Relaxed structures from a DFT study of the reaction SiMe2(NMe2)2 → SiMe2(NMe2)* + NMe2* (dissociative adsorption) on bare TiN(100)

They can include metastable forms and reference structures, such as a clean host or a free molecule. Learned potentials proposed many of the starting structures, and made any amorphous part.

A slab (C6H18N54SiTi52), relaxed in r2SCAN+rVV10 with the first 52 atoms held:
131
Lattice="10.77 0 0 0 10.77 0 0 0 25" pbc="T T F"
N 0 0 6
Ti 2.071 0.414 6
N 4.142 0.828 6
Ti 6.214 1.243 6
N 8.285 1.657 6
Ti 10.356 2.071 6
N 1.657 2.485 6
Ti 3.728 2.9 6
N 5.799 3.314 6
Ti 7.87 3.728 6
N 9.942 4.142 6
Ti 1.243 4.557 6
N 3.314 4.971 6
Ti 5.385 5.385 6
N 7.456 5.799 6
Ti 9.527 6.214 6
N 0.828 6.628 6
Ti 2.9 7.042 6
N 4.971 7.456 6
Ti 7.042 7.87 6
N 9.113 8.285 6
Ti 0.414 8.699 6
N 2.485 9.113 6
Ti 4.557 9.527 6
N 6.628 9.942 6
Ti 8.699 10.356 6
Ti 0 0 8.112
N 2.071 0.414 8.112
Ti 4.142 0.828 8.112
N 6.214 1.243 8.112
Ti 8.285 1.657 8.112
N 10.356 2.071 8.112
Ti 1.657 2.485 8.112
N 3.728 2.9 8.112
Ti 5.799 3.314 8.112
N 7.87 3.728 8.112
Ti 9.942 4.142 8.112
N 1.243 4.557 8.112
Ti 3.314 4.971 8.112
N 5.385 5.385 8.112
Ti 7.456 5.799 8.112
N 9.527 6.214 8.112
Ti 0.828 6.628 8.112
N 2.9 7.042 8.112
Ti 4.971 7.456 8.112
N 7.042 7.87 8.112
Ti 9.113 8.285 8.112
N 0.414 8.699 8.112
Ti 2.485 9.113 8.112
N 4.557 9.527 8.112
Ti 6.628 9.942 8.112
N 8.699 10.356 8.112
N 0.001 0 10.232
Ti 2.07 0.42 10.217
N 4.142 0.83 10.232
Ti 6.208 1.274 10.203
N 8.283 1.66 10.232
Ti 10.351 2.071 10.218
N 1.665 2.488 10.237
Ti 3.763 2.922 10.244
Ti 7.829 3.727 10.248
N 9.938 4.14 10.24
Ti 1.261 4.557 10.235
Ti 5.386 5.382 10.191
Ti 9.51 6.204 10.232
N 0.829 6.626 10.238
Ti 2.931 7.038 10.241
N 4.973 7.448 10.235
Ti 7.018 7.845 10.235
N 9.108 8.28 10.234
Ti 0.419 8.699 10.211
N 2.486 9.113 10.23
Ti 4.558 9.512 10.226
N 6.628 9.945 10.227
Ti 8.701 10.357 10.214
N 5.796 3.325 10.287
N 3.323 4.975 10.255
N 7.447 5.792 10.253
Ti 4.128 0.798 12.227
Ti 8.312 1.646 12.23
Ti 1.649 2.465 12.227
Ti 9.967 4.132 12.231
Ti 0.805 6.638 12.226
Ti 9.118 8.299 12.221
Ti 2.457 9.12 12.221
Ti 6.649 9.958 12.206
Ti 0 10.768 12.227
N 6.226 1.202 12.295
Ti 3.229 4.954 12.266
Ti 7.543 5.803 12.266
Ti 4.954 7.587 12.311
N 2.063 0.414 12.388
N 10.36 2.066 12.39
N 3.725 2.898 12.374
N 7.876 3.724 12.382
N 1.246 4.553 12.41
N 9.525 6.214 12.407
N 2.885 7.045 12.365
N 7.053 7.875 12.361
N 0.411 8.701 12.388
N 4.549 9.549 12.37
N 8.707 10.352 12.382
Ti 5.816 3.18 12.513
N 5.373 5.413 12.805
N 5.886 2.712 14.519
Si 5.32 5.795 14.506
H 4.932 0.812 14.598
N 4.97 7.582 14.607
H 7.361 1.188 14.68
H 7.974 2.866 14.731
H 3.853 2.226 14.767
H 7.831 6.002 14.831
H 2.868 7.397 14.803
H 6.988 8.197 14.799
H 2.968 4.924 14.908
H 3.496 9.057 14.871
H 5.787 9.497 14.893
C 4.846 1.851 15.015
C 7.142 2.226 15.033
C 3.684 8.015 15.167
C 6.002 8.457 15.173
C 6.965 5.619 15.388
C 3.908 5.023 15.468
H 7.155 4.576 15.619
H 4.191 4.033 15.81
H 4.899 1.713 16.108
H 7.149 2.163 16.134
H 3.677 5.639 16.341
H 6.942 6.182 16.325
H 3.697 7.986 16.265
H 6.007 8.41 16.27
